Relaxed point defects in Ba3Ta4O12F2 (R-3m)

Each is one defect in a periodic cell, named by the atoms that it adds and removes. Nearby atoms may have rearranged, and its site needn't be the most stable one. Unless it was free, the lattice is the bulk crystal's, which may come from another functional.

Ta in place of one O atom (Ba12F8O47Ta17, charge +5), loosely relaxed in r2SCAN:
84
Lattice="0 8.8138 6.1054 7.6329 -4.4069 6.1054 7.6329 4.4069 -6.1054" pbc="T T T"
F 7.559 4.636 -4.314
Ba 7.663 2.418 -3.329
Ba 9.507 5.496 -3.048
O 5.26 3.012 -1.882
O 10.037 2.982 -1.928
O 7.682 7.154 -1.914
O 8.888 5.024 -0.419
O 6.251 5.212 -0.382
O 7.374 2.297 -0.303
Ta 6.802 0.475 -0.063
Ta 1.914 3.304 -0.007
Ta 9.75 3.283 0.011
Ta 5.683 3.5 0.012
Ta 7.749 6.621 -0.004
Ta 9.592 9.812 -0.004
Ta 5.763 9.896 -0.03
O 6.361 8 0.346
O 7.703 10.326 0.346
O 2.543 1.423 0.427
O 10.053 1.367 0.376
O 12.791 1.426 0.394
O 3.856 3.698 0.429
O 11.485 3.801 0.368
O 9.106 7.965 0.382
F 7.25 0.215 1.778
F 3.574 6.561 1.796
O 11.473 -0.583 1.934
O 3.862 -0.535 1.917
O 6.212 3.535 1.917
O 9.058 3.536 1.89
O 1.445 3.573 1.908
O 13.878 3.556 1.933
O 7.654 6.017 1.903
O 5.284 10.171 1.921
O 10.066 10.195 1.903
F 11.293 6.694 2.005
Ba 5.551 7.58 2.774
Ba 7.652 -2.163 3.043
Ba 9.51 1.061 3.039
Ta 7.688 4.376 3.048
Ba 11.469 4.449 3.05
Ba 13.327 7.672 3.044
Ba 13.288 1.16 3.097
Ta 0.037 4.388 3.057
Ba 3.811 4.442 3.06
Ba 9.447 7.767 3.141
Ta 3.863 10.992 3.056
Ba 5.448 1.263 3.522
O 5.271 -1.37 4.201
O 10.059 -1.399 4.204
F 11.304 2.227 4.153
O 7.641 2.733 4.201
O 1.463 5.197 4.191
O 6.254 5.244 4.177
O 9.073 5.201 4.183
O 13.874 5.212 4.173
F 7.291 9.009 4.157
O 3.842 9.365 4.223
O 11.483 9.376 4.183
F 3.494 2.389 4.441
O 7.695 -1.634 5.726
O 9.08 0.765 5.726
O 11.484 5.028 5.743
O 3.911 5.213 5.688
O 2.431 7.405 5.722
O 10.081 7.402 5.734
O 12.838 7.373 5.742
O 6.367 0.733 5.795
O 5.513 7.881 5.8
Ta 5.848 -1.189 6.129
Ta 7.773 2.144 6.129
Ta 5.85 5.344 6.115
Ta 9.611 5.493 6.112
Ta 3.629 8.754 6.117
Ta 11.5 8.764 6.112
O 6.27 3.581 6.471
O 8.98 3.636 6.5
O 7.661 6.037 6.482
O 7.676 1.63 8.038
O 5.284 5.813 7.995
O 10.059 5.781 8.04
Ba 9.451 3.34 9.206
Ta 3.873 6.581 9.153
F 7.529 4.514 10.267

Ta in place of one O atom (Ba12F8O47Ta17, charge +7), loosely relaxed in r2SCAN:
84
Lattice="0 8.8138 6.1054 7.6329 -4.4069 6.1054 7.6329 4.4069 -6.1054" pbc="T T T"
F 7.677 4.236 -4.206
Ba 5.807 5.477 -3.134
O 5.289 2.994 -1.891
O 10.061 3.097 -1.879
O 7.642 7.214 -1.95
O 6.346 5.1 -0.434
O 8.955 5.183 -0.407
Ta 11.468 0.228 0.018
O 6.773 1.43 -0.041
Ta 5.713 3.422 0.005
Ta 7.623 6.717 -0.048
Ta 9.476 9.921 0.012
Ta 9.886 3.56 0.06
O 6.265 8.081 0.274
O 9.01 8.064 0.344
O 2.586 1.454 0.39
O 12.788 1.502 0.365
O 10.054 1.586 0.391
O 7.614 10.438 0.403
O 3.938 3.662 0.455
O 11.611 3.991 0.45
F 3.621 6.336 1.761
O 3.895 -0.511 1.861
O 11.422 -0.526 1.889
F 7.578 -0.25 1.874
O 6.288 3.542 1.883
O 13.889 3.617 1.923
O 1.461 3.655 1.919
O 9.096 3.688 1.891
O 7.594 6.097 1.867
O 5.227 10.237 1.9
O 10.036 10.264 1.896
F 11.485 6.325 1.95
Ba 5.48 7.615 2.702
Ba 9.689 7.648 2.876
Ta 3.844 -2.145 3.049
Ba 1.865 1.114 3.008
Ba 9.517 1.128 3.035
Ta 7.67 4.492 3.034
Ba 13.281 7.685 2.999
Ta 11.454 -2.14 3.051
Ba 7.657 10.942 3.065
Ba 5.734 1.155 3.172
Ba 3.821 4.305 3.182
Ba 11.489 4.242 3.307
F 7.529 8.493 4.064
O 5.276 -1.349 4.22
O 10.067 -1.329 4.231
F 11.475 1.925 4.222
O 7.683 2.839 4.197
O 1.426 5.272 4.201
O 6.21 5.287 4.184
O 9.023 5.333 4.202
O 13.858 5.299 4.195
O 3.849 9.397 4.205
O 11.395 9.435 4.184
F 3.792 2.059 4.277
O 6.387 0.834 5.692
O 3.819 5.247 5.706
O 11.337 5.264 5.745
O 2.358 7.47 5.674
O 12.67 7.48 5.706
O 7.724 -1.537 5.783
O 9.078 0.866 5.755
O 5.542 7.789 5.811
O 9.383 7.773 5.837
Ta 7.394 8.385 6.026
Ta 3.593 8.749 6.049
Ta 5.873 -0.98 6.117
Ta 9.57 -0.982 6.133
Ta 7.727 2.26 6.093
Ta 5.689 5.407 6.108
Ta 9.525 5.63 6.129
Ta 13.373 5.697 6.09
O 6.236 3.668 6.459
O 8.888 3.841 6.505
O 7.478 6.347 6.478
O 7.65 1.693 7.996
O 5.227 5.816 8.022
O 9.992 5.884 8.046
Ba 9.558 3.297 9.075
Ta 7.645 0.071 9.164
Ba 7.641 6.369 9.428
F 7.606 4.125 10.37

Ta in place of one O atom (Ba12F8O47Ta17, charge -1), loosely relaxed in r2SCAN:
84
Lattice="0 8.8138 6.1054 7.6329 -4.4069 6.1054 7.6329 4.4069 -6.1054" pbc="T T T"
F 7.488 4.582 -4.238
Ba 7.655 2.366 -3.252
O 5.25 3.04 -1.998
O 10.037 2.983 -1.925
O 7.679 7.152 -1.934
O 6.439 5.129 -0.419
O 9.035 5.092 -0.393
O 7.697 2.479 -0.24
Ta 3.904 0.1 0.026
Ta 6.493 0.658 -0.017
Ta 5.683 3.18 0.027
Ta 9.543 3.235 -0.005
Ta 13.362 3.251 0.036
Ta 7.705 6.548 -0.005
Ta 5.778 9.886 -0.029
O 6.307 7.993 0.348
O 7.682 10.374 0.348
O 2.536 1.433 0.408
O 10.117 1.354 0.4
O 12.852 1.388 0.392
O 3.844 3.696 0.408
O 11.484 3.714 0.388
O 9.059 7.992 0.367
F 7.299 0.183 1.831
O 11.456 -0.557 1.911
O 1.451 3.568 1.918
O 13.867 3.554 1.948
O 7.696 6.087 1.942
F 3.59 6.645 1.87
O 10.028 10.126 1.941
O 5.294 10.165 1.897
O 3.747 -0.603 1.958
O 9.087 3.554 1.953
O 6.212 3.672 1.958
F 11.271 6.714 1.998
Ba 5.592 7.609 2.853
Ta 3.837 -2.191 3.034
Ba 7.634 -2.143 3.017
Ba 1.878 1.073 2.993
Ba 9.487 1.069 3.013
Ba 3.826 4.447 2.996
Ta 7.633 4.386 3.034
Ba 11.443 4.452 3.001
Ba 13.314 7.694 3
Ta 0.043 4.384 3.054
Ba 9.411 7.79 3.149
Ta 3.852 10.998 3.054
Ba 13.25 1.154 3.197
Ba 5.492 1.238 3.373
O 13.866 5.217 4.15
O 3.81 9.359 4.107
O 5.296 -1.361 4.186
O 10.018 -1.376 4.158
F 11.26 2.27 4.163
O 7.647 2.706 4.186
O 1.463 5.2 4.171
O 6.253 5.236 4.183
O 9.087 5.227 4.188
F 7.277 9.017 4.209
O 11.469 9.35 4.188
F 3.538 2.361 4.303
O 7.675 -1.605 5.723
O 9.045 0.767 5.725
O 11.496 5.021 5.709
O 3.925 5.054 5.713
O 2.598 7.285 5.685
O 10.102 7.39 5.704
O 12.851 7.366 5.71
O 6.32 0.759 5.798
O 5.519 7.519 5.87
Ta 9.531 -1.095 6.07
Ta 7.685 2.23 6.14
Ta 2.001 5.479 6.1
Ta 5.788 5.544 6.1
Ta 9.602 5.478 6.1
Ta 11.509 8.779 6.1
O 6.345 3.622 6.497
O 9.043 3.602 6.497
O 7.703 5.988 6.507
O 10.027 5.782 8.016
O 7.673 1.639 8.053
O 5.282 5.774 8.061
Ba 9.446 3.372 9.302
F 7.481 4.535 10.275

Ta in place of one O atom (Ba12F8O47Ta17, charge -3), loosely relaxed in r2SCAN:
84
Lattice="0 8.8138 6.1054 7.6329 -4.4069 6.1054 7.6329 4.4069 -6.1054" pbc="T T T"
F 7.754 4.564 -4.21
Ba 7.677 2.303 -3.154
Ba 5.714 5.395 -3.101
Ta 11.452 2.201 -3.043
Ta 7.619 8.795 -3.029
O 5.316 2.865 -1.96
O 10.029 3.063 -1.926
O 7.564 7.149 -1.899
O 7.643 2.822 -0.395
O 6.195 5.14 -0.403
O 8.901 5.207 -0.345
Ta 1.935 3.192 -0.094
Ta 5.715 3.188 -0.096
Ta 11.387 0.11 0.042
Ta 9.508 3.383 -0.015
Ta 7.387 6.645 0.042
Ta 9.541 9.822 0.026
O 11.446 3.843 0.295
O 2.44 1.373 0.437
O 5.197 1.354 0.422
O 12.761 1.489 0.424
O 3.823 3.726 0.353
O 5.938 7.887 0.413
O 8.848 8.005 0.427
O 7.673 10.377 0.411
O 10.052 1.498 0.457
F 11.491 6.629 1.796
O 11.445 -0.574 1.879
F 7.645 0.106 1.92
O 6.204 3.542 1.904
O 1.42 3.581 1.926
O 9.057 3.599 1.932
O 13.83 3.57 1.926
O 3.808 -0.554 1.99
O 7.535 6.052 1.952
O 10.035 10.151 1.951
F 3.96 6.962 2.263
Ta 4.016 10.749 2.741
Ba 11.473 4.395 2.913
Ba 3.812 4.52 2.892
Ba 9.592 7.654 2.987
Ba 5.712 1.124 3.09
Ba 9.605 1.069 3.101
Ta 7.596 4.366 3.051
Ba 13.334 7.693 3.077
Ba 1.959 1.205 3.168
Ba 1.722 7.733 3.328
Ba 6.055 7.798 3.524
O 8.992 5.248 4.12
O 13.921 5.3 4.132
O 5.269 -1.382 4.165
O 9.953 -1.401 4.168
F 11.528 2.246 4.192
F 3.883 2.413 4.165
O 7.644 2.734 4.182
O 1.478 5.167 4.187
O 6.134 5.155 4.178
O 11.4 9.383 4.172
F 8.001 9.044 4.287
O 3.856 9.306 4.265
O 11.479 5.161 5.306
O 7.62 -1.594 5.712
O 6.314 0.782 5.728
O 9.036 0.762 5.734
O 10.019 7.482 5.736
O 12.806 7.606 5.727
O 3.803 4.962 5.765
O 2.442 7.346 5.788
O 5.18 7.324 5.857
Ta 9.577 5.633 6.046
Ta 5.753 -1.063 6.083
Ta 7.778 2.191 6.137
Ta 3.806 8.77 6.111
Ta 5.733 5.402 6.151
Ta 13.351 5.806 6.168
O 9.161 3.525 6.425
O 7.589 5.959 6.433
O 6.339 3.577 6.541
Ta 11.566 4.317 7.178
O 7.695 1.662 8.049
O 9.873 5.547 8.096
O 5.235 5.721 8.077
Ba 7.656 6.661 9.066
F 7.471 4.555 10.378

Ta in place of one O atom (Ba12F8O47Ta17, charge +2, atomic moments summing to 0.7 μB), loosely relaxed in r2SCAN:
84
Lattice="0 8.8138 6.1054 7.6329 -4.4069 6.1054 7.6329 4.4069 -6.1054" pbc="T T T"
F 7.468 4.64 -4.262
Ba 7.659 2.409 -3.315
Ba 9.487 5.476 -3.103
O 5.274 2.998 -1.926
O 10.031 2.976 -1.936
O 7.687 7.149 -1.922
O 6.447 5.098 -0.422
O 9.032 5.07 -0.389
O 7.662 2.418 -0.316
Ta 3.8 0.016 0.034
Ta 6.543 0.631 -0.026
Ta 9.616 3.229 -0.007
Ta 13.421 3.221 0.045
Ta 5.703 3.303 0.035
Ta 7.753 6.562 0.002
Ta 5.789 9.878 -0.041
O 6.345 7.981 0.334
O 7.71 10.345 0.334
O 10.117 1.336 0.401
O 2.54 1.416 0.408
O 12.849 1.389 0.398
O 3.859 3.701 0.408
O 11.474 3.708 0.366
O 9.097 7.969 0.375
F 7.169 0.267 1.819
F 3.53 6.639 1.845
O 11.481 -0.578 1.932
O 9.064 3.531 1.915
O 13.872 3.547 1.946
O 1.449 3.569 1.905
O 7.672 6.035 1.926
O 5.292 10.164 1.9
O 10.06 10.171 1.925
O 3.821 -0.567 1.955
O 6.219 3.587 1.955
F 11.186 6.772 2.054
Ba 5.559 7.587 2.791
Ba 7.646 -2.097 3.009
Ba 9.456 1.038 3.007
Ba 3.818 4.472 3.001
Ba 11.449 4.484 2.981
Ba 13.297 7.678 2.985
Ta 0.055 4.375 3.065
Ta 7.677 4.371 3.058
Ta 3.879 10.981 3.054
Ba 13.233 1.175 3.203
Ba 9.332 7.834 3.208
Ba 5.429 1.274 3.511
F 11.204 2.287 4.107
O 5.276 -1.367 4.199
O 10.056 -1.398 4.177
O 7.64 2.727 4.199
O 1.468 5.192 4.183
O 9.083 5.213 4.188
O 13.875 5.21 4.152
O 6.255 5.25 4.17
F 7.136 9.101 4.165
O 3.857 9.357 4.18
O 11.478 9.359 4.187
F 3.444 2.421 4.333
O 7.686 -1.611 5.717
O 9.056 0.761 5.718
O 11.509 5.009 5.719
O 3.941 5.07 5.716
O 2.623 7.293 5.682
O 10.118 7.38 5.724
O 12.866 7.359 5.721
O 6.337 0.749 5.82
O 5.551 7.583 5.789
Ta 9.541 -1.099 6.077
Ta 2.009 5.424 6.108
Ta 5.829 5.484 6.099
Ta 9.627 5.466 6.117
Ta 11.53 8.762 6.118
Ta 7.736 2.193 6.151
O 6.343 3.635 6.472
O 9.038 3.603 6.504
O 7.718 5.997 6.507
O 5.291 5.809 8.02
O 10.058 5.769 8.038
O 7.681 1.637 8.051
Ta 3.871 6.591 9.163
Ba 9.413 3.377 9.309
F 7.439 4.582 10.223

Ta in place of one O atom (Ba12F8O47Ta17, charge +4, atomic moments summing to 0.7 μB), loosely relaxed in r2SCAN:
84
Lattice="0 8.8138 6.1054 7.6329 -4.4069 6.1054 7.6329 4.4069 -6.1054" pbc="T T T"
F 7.531 4.641 -4.303
Ba 7.652 2.413 -3.313
Ba 9.501 5.488 -3.063
O 5.252 3.021 -1.903
O 10.024 2.976 -1.924
O 7.677 7.152 -1.916
O 8.921 5.041 -0.412
O 6.299 5.153 -0.382
O 7.452 2.319 -0.292
Ta 6.794 0.482 -0.061
Ta 1.92 3.301 -0.013
Ta 9.721 3.265 0.013
Ta 5.696 3.425 0.015
Ta 7.749 6.602 -0.002
Ta 5.775 9.889 -0.031
O 6.351 7.994 0.341
O 7.704 10.337 0.342
O 2.558 1.421 0.42
O 10.072 1.361 0.382
O 12.802 1.421 0.395
O 3.865 3.688 0.421
O 11.472 3.778 0.37
O 9.093 7.973 0.378
F 3.556 6.58 1.807
O 3.831 -0.552 1.932
O 11.468 -0.58 1.928
F 7.208 0.238 1.899
O 9.055 3.54 1.898
O 1.447 3.571 1.907
O 6.21 3.57 1.932
O 13.874 3.557 1.935
O 7.658 6.028 1.908
O 5.281 10.172 1.913
O 10.059 10.187 1.909
F 11.295 6.694 1.991
Ba 5.549 7.591 2.789
Ba 7.647 -2.138 3.023
Ba 9.486 1.054 3.018
Ta 7.678 4.378 3.05
Ba 3.815 4.451 3.046
Ba 11.462 4.451 3.04
Ba 13.321 7.678 3.035
Ba 13.267 1.161 3.126
Ta 0.041 4.385 3.058
Ba 9.444 7.769 3.141
Ta 3.865 10.991 3.055
Ba 5.434 1.271 3.484
F 7.296 9.006 4.088
O 5.263 -1.369 4.205
O 10.054 -1.397 4.198
F 11.274 2.236 4.151
O 7.636 2.74 4.204
O 1.462 5.202 4.19
O 9.076 5.207 4.183
O 13.873 5.212 4.167
O 6.252 5.257 4.181
O 3.829 9.366 4.201
O 11.479 9.37 4.183
F 3.467 2.404 4.41
O 7.693 -1.628 5.727
O 9.073 0.764 5.727
O 11.49 5.024 5.736
O 3.912 5.177 5.694
O 2.507 7.393 5.722
O 10.087 7.398 5.728
O 12.844 7.37 5.736
O 6.358 0.738 5.791
O 5.534 7.804 5.812
Ta 5.838 -1.186 6.131
Ta 7.764 2.151 6.13
Ta 1.976 5.416 6.104
Ta 5.851 5.378 6.118
Ta 9.618 5.488 6.111
Ta 3.703 8.782 6.12
Ta 11.508 8.76 6.11
O 6.284 3.604 6.474
O 8.989 3.628 6.501
O 7.675 6.024 6.488
O 7.674 1.632 8.041
O 5.279 5.813 8.004
O 10.053 5.783 8.034
Ba 9.441 3.357 9.234
Ta 3.866 6.589 9.155
F 7.507 4.536 10.265

Ta in place of one O atom (Ba12F8O47Ta17, charge +6, atomic moments summing to 0.8 μB), loosely relaxed in r2SCAN:
84
Lattice="0 8.8138 6.1054 7.6329 -4.4069 6.1054 7.6329 4.4069 -6.1054" pbc="T T T"
F 7.69 4.138 -4.167
Ba 5.833 5.453 -3.179
O 7.645 7.21 -1.955
O 5.274 3.01 -1.897
O 10.048 3.085 -1.877
O 6.377 5.088 -0.447
O 8.972 5.184 -0.411
Ta 7.623 6.715 -0.051
Ta 11.404 0.186 0.013
O 6.65 1.489 0.002
Ta 1.939 3.388 0.034
Ta 5.689 3.425 0.007
Ta 9.479 9.917 0.019
Ta 9.875 3.553 0.059
O 6.273 8.076 0.275
O 9.019 8.057 0.342
O 2.642 1.473 0.39
O 12.729 1.51 0.363
O 9.993 1.563 0.38
O 7.621 10.429 0.41
O 3.918 3.715 0.45
O 11.597 3.984 0.455
F 3.539 6.291 1.781
O 3.869 -0.51 1.878
O 11.421 -0.517 1.898
F 7.757 -0.144 1.934
O 1.45 3.64 1.922
O 6.261 3.567 1.892
O 13.886 3.612 1.921
O 9.089 3.68 1.887
O 7.593 6.091 1.859
O 5.229 10.237 1.902
O 10.033 10.255 1.901
F 11.469 6.362 1.953
Ba 5.421 7.587 2.681
Ba 9.655 7.658 2.906
Ta 3.837 -2.143 3.049
Ba 1.864 1.088 2.987
Ta 7.657 4.492 3.033
Ba 13.282 7.711 2.989
Ta 11.444 -2.146 3.053
Ba 5.765 1.132 3.134
Ba 9.621 1.19 3.125
Ba 7.646 10.853 3.124
Ba 3.813 4.278 3.211
Ba 11.506 4.267 3.283
F 7.431 8.358 4.036
O 5.271 -1.346 4.212
O 10.056 -1.316 4.225
F 3.802 2.015 4.248
O 7.675 2.833 4.19
O 1.422 5.27 4.203
O 6.208 5.29 4.17
O 9.034 5.318 4.191
O 13.859 5.306 4.193
O 3.813 9.413 4.184
O 11.393 9.433 4.177
F 11.614 1.983 4.3
O 6.372 0.825 5.693
O 3.829 5.247 5.713
O 11.361 5.242 5.742
O 2.378 7.459 5.671
O 12.678 7.481 5.708
O 7.713 -1.564 5.783
O 9.057 0.854 5.765
O 9.562 7.729 5.83
O 5.454 7.775 5.765
Ta 3.647 8.714 6.036
Ta 5.864 -1.005 6.11
Ta 7.716 2.261 6.093
Ta 5.705 5.473 6.097
Ta 9.539 5.643 6.113
Ta 13.371 5.703 6.091
Ta 7.424 8.478 6.063
O 7.52 6.384 6.438
O 6.259 3.722 6.458
O 8.894 3.83 6.497
O 7.634 1.694 8
O 5.237 5.846 8.02
O 9.997 5.878 8.039
Ba 9.525 3.312 9.083
Ta 7.643 0.07 9.161
Ba 7.64 6.425 9.374
F 7.594 4.193 10.362

Ta in place of one O atom (Ba12F8O47Ta17, charge -2, atomic moments summing to 0.7 μB), loosely relaxed in r2SCAN:
84
Lattice="0 8.8138 6.1054 7.6329 -4.4069 6.1054 7.6329 4.4069 -6.1054" pbc="T T T"
F 7.723 4.545 -4.17
Ba 7.67 2.282 -3.146
Ba 5.699 5.431 -3.069
Ta 7.632 8.776 -3.057
Ta 11.442 2.194 -3.039
O 5.318 2.877 -1.966
O 10.01 3.046 -1.929
O 7.562 7.158 -1.896
O 7.635 2.821 -0.397
O 6.196 5.145 -0.393
O 8.903 5.206 -0.343
Ta 1.931 3.185 -0.1
Ta 5.711 3.185 -0.086
Ta 9.501 3.383 -0.014
Ta 7.39 6.643 0.048
Ta 9.561 9.809 0.016
Ta 11.399 0.121 0.053
O 3.818 3.722 0.342
O 11.44 3.829 0.294
O 2.43 1.371 0.442
O 5.189 1.353 0.416
O 10.06 1.483 0.446
O 12.77 1.477 0.426
O 5.961 7.91 0.414
O 8.854 8.008 0.426
O 7.673 10.39 0.406
F 11.494 6.618 1.778
O 11.452 -0.574 1.892
F 7.634 0.1 1.923
O 6.2 3.549 1.901
O 1.419 3.576 1.924
O 9.049 3.594 1.93
O 13.83 3.568 1.92
O 10.037 10.139 1.941
O 3.795 -0.559 1.997
O 7.534 6.058 1.956
F 4.013 7.013 2.276
Ta 3.955 10.783 2.8
Ba 11.46 4.396 2.911
Ba 3.818 4.55 2.87
Ta 7.594 4.37 3.05
Ba 9.608 7.642 2.983
Ba 13.331 7.697 3.042
Ba 5.702 1.128 3.091
Ba 9.591 1.069 3.096
Ba 1.96 1.201 3.171
Ba 1.733 7.719 3.317
Ba 6.088 7.828 3.575
F 3.875 2.443 4.136
O 8.982 5.249 4.13
O 13.902 5.274 4.121
O 5.259 -1.392 4.164
O 9.955 -1.426 4.16
F 11.496 2.258 4.208
O 7.641 2.739 4.183
O 1.467 5.165 4.187
O 6.133 5.167 4.179
O 11.404 9.375 4.182
F 8.056 9.054 4.311
O 3.825 9.312 4.283
O 11.475 5.148 5.321
O 7.618 -1.596 5.709
O 6.309 0.779 5.727
O 9.032 0.754 5.731
O 3.801 4.959 5.749
O 12.837 7.594 5.716
O 2.435 7.338 5.79
O 10.042 7.464 5.753
O 5.166 7.324 5.863
Ta 9.577 5.629 6.045
Ta 5.753 -1.059 6.076
Ta 7.784 2.192 6.13
Ta 5.74 5.401 6.149
Ta 13.402 5.806 6.054
Ta 3.788 8.763 6.124
O 9.154 3.528 6.434
O 7.587 5.965 6.434
O 6.339 3.58 6.533
Ta 11.638 4.379 7.209
O 7.688 1.65 8.044
O 9.883 5.535 8.095
O 5.224 5.72 8.067
Ba 7.644 6.655 9.07
F 7.479 4.532 10.362

Ta in place of one Ba atom (Ba11F8O48Ta17, charge +3), loosely relaxed in r2SCAN:
84
Lattice="0 8.8138 6.1054 7.6329 -4.4069 6.1054 7.6329 4.4069 -6.1054" pbc="T T T"
F 7.395 4.305 -3.943
Ta 3.896 2.269 -3.051
Ba 9.447 5.465 -3.149
Ba 7.705 2.094 -2.853
O 7.666 7.193 -1.965
O 5.295 3.051 -1.937
O 10.062 3.08 -1.842
O 6.28 5.232 -0.418
O 9.03 5.254 -0.308
O 7.695 2.896 -0.203
Ta 7.644 6.701 -0.056
Ta 3.844 0.102 -0.018
Ta 11.581 0.123 -0.041
Ta 5.785 3.375 -0.039
Ta 5.892 10.035 -0.029
Ta 9.676 3.448 0.092
O 2.468 1.44 0.331
O 5.213 1.435 0.334
O 6.268 8.09 0.313
O 10.213 1.527 0.403
O 12.909 1.478 0.351
O 3.867 3.8 0.362
O 11.528 3.896 0.36
O 8.982 8.075 0.373
O 7.661 10.481 0.431
O 3.811 -0.559 1.894
O 11.494 -0.529 1.892
O 1.489 3.623 1.902
O 6.162 3.613 1.938
O 13.915 3.667 1.904
O 7.601 6.07 1.889
F 3.779 6.53 1.917
O 5.217 10.213 1.868
O 10.027 10.226 1.941
F 7.424 -0.44 2.049
O 9.271 3.694 2.241
Ba 13.091 7.298 2.733
Ba 9.339 0.883 2.751
Ba 9.75 7.572 2.824
Ba 5.698 1.075 3.008
Ta 0.06 4.456 3.026
Ta 7.496 4.462 2.979
F 11.317 5.207 2.973
Ba 1.932 7.718 3.03
Ba 5.687 7.723 2.983
Ta 3.821 -2.153 3.08
Ba 13.237 1.287 3.088
Ba 3.797 4.341 3.109
F 7.836 8.512 3.962
F 11.092 2.324 4.135
O 7.668 2.784 4.096
O 3.847 9.41 4.149
O 5.237 -1.353 4.202
O 10.067 -1.362 4.156
F 3.746 2.084 4.151
O 6.216 5.235 4.205
O 1.472 5.261 4.198
O 13.984 5.285 4.198
O 8.952 5.442 4.225
O 11.464 9.374 4.156
Ta 10.349 4.099 4.317
O 11.394 5.053 5.505
O 9.07 0.845 5.641
O 6.314 0.888 5.685
O 2.482 7.409 5.681
O 5.169 7.379 5.703
O 12.775 7.402 5.679
O 7.672 -1.47 5.753
O 3.825 4.985 5.798
O 10.013 7.576 5.775
Ta 7.659 2.199 5.996
O 9.312 3.728 6.013
Ta 5.764 -1.012 6.149
Ta 9.609 -1.006 6.082
Ta 1.95 5.603 6.11
Ta 5.641 5.569 6.154
Ta 9.351 5.923 6.29
O 6.432 3.672 6.48
O 7.562 6.107 6.628
O 7.739 1.672 7.94
O 5.207 5.752 8.056
O 9.986 5.833 8.066
Ba 7.528 6.282 9.513
F 7.314 3.869 10.056

Ta in place of one Ba atom (Ba11F8O48Ta17, charge +2, atomic moments summing to 0.8 μB), loosely relaxed in r2SCAN:
84
Lattice="0 8.8138 6.1054 7.6329 -4.4069 6.1054 7.6329 4.4069 -6.1054" pbc="T T T"
F 7.349 4.354 -3.944
Ba 9.43 5.461 -3.158
Ta 3.873 2.257 -3.064
Ba 7.687 2.129 -2.89
O 7.655 7.192 -1.97
O 5.276 3.06 -1.938
O 10.059 3.071 -1.857
O 6.277 5.234 -0.433
O 9.029 5.245 -0.327
O 7.683 2.89 -0.238
Ta 3.841 0.099 -0.022
Ta 11.572 0.109 -0.041
Ta 5.783 3.375 -0.047
Ta 7.65 6.695 -0.048
Ta 5.883 10.035 -0.019
Ta 9.666 3.437 0.092
O 2.464 1.431 0.334
O 5.208 1.434 0.332
O 6.299 8.09 0.332
O 10.193 1.509 0.395
O 12.889 1.475 0.352
O 3.856 3.799 0.363
O 11.517 3.88 0.361
O 9.01 8.059 0.358
O 7.686 10.468 0.428
O 3.808 -0.562 1.891
O 11.481 -0.53 1.889
O 1.484 3.617 1.906
O 6.16 3.615 1.922
O 13.904 3.668 1.904
O 7.594 6.067 1.874
F 3.805 6.508 1.924
O 5.25 10.226 1.888
O 10.029 10.22 1.937
F 7.459 -0.378 2.04
O 9.234 3.681 2.172
Ba 13.098 7.332 2.748
Ba 9.371 0.932 2.798
Ba 9.72 7.594 2.847
Ba 5.692 1.08 3.006
Ta 7.513 4.449 2.983
Ta 0.051 4.455 3.031
F 11.308 5.302 3.007
Ba 5.7 7.719 2.989
Ta 3.821 -2.157 3.08
Ba 13.186 1.323 3.11
Ba 3.807 4.322 3.119
F 7.82 8.565 3.98
O 7.625 2.764 4.085
O 3.847 9.402 4.147
O 11.469 9.368 4.15
O 5.239 -1.356 4.195
O 10.061 -1.358 4.161
F 3.728 2.063 4.152
O 6.199 5.23 4.194
O 1.479 5.255 4.186
O 13.989 5.293 4.199
O 8.891 5.443 4.192
F 11.079 2.345 4.285
Ta 10.387 4.181 4.361
O 9.05 0.823 5.641
O 11.516 5.018 5.605
O 6.312 0.867 5.678
O 2.489 7.407 5.669
O 5.184 7.39 5.707
O 12.811 7.418 5.686
O 10.068 7.518 5.725
O 7.666 -1.497 5.754
O 3.837 4.989 5.792
Ta 7.66 2.217 6.002
Ta 5.769 -1.012 6.142
Ta 9.603 -1.009 6.087
O 9.247 3.665 6.056
Ta 1.962 5.594 6.102
Ta 5.672 5.58 6.148
Ta 9.397 5.853 6.252
O 6.397 3.65 6.476
O 7.576 6.054 6.622
O 7.726 1.67 7.94
O 5.215 5.755 8.053
O 10.004 5.818 8.079
Ba 9.572 3.303 9.11
Ba 7.552 6.322 9.465
F 7.337 3.91 10.033
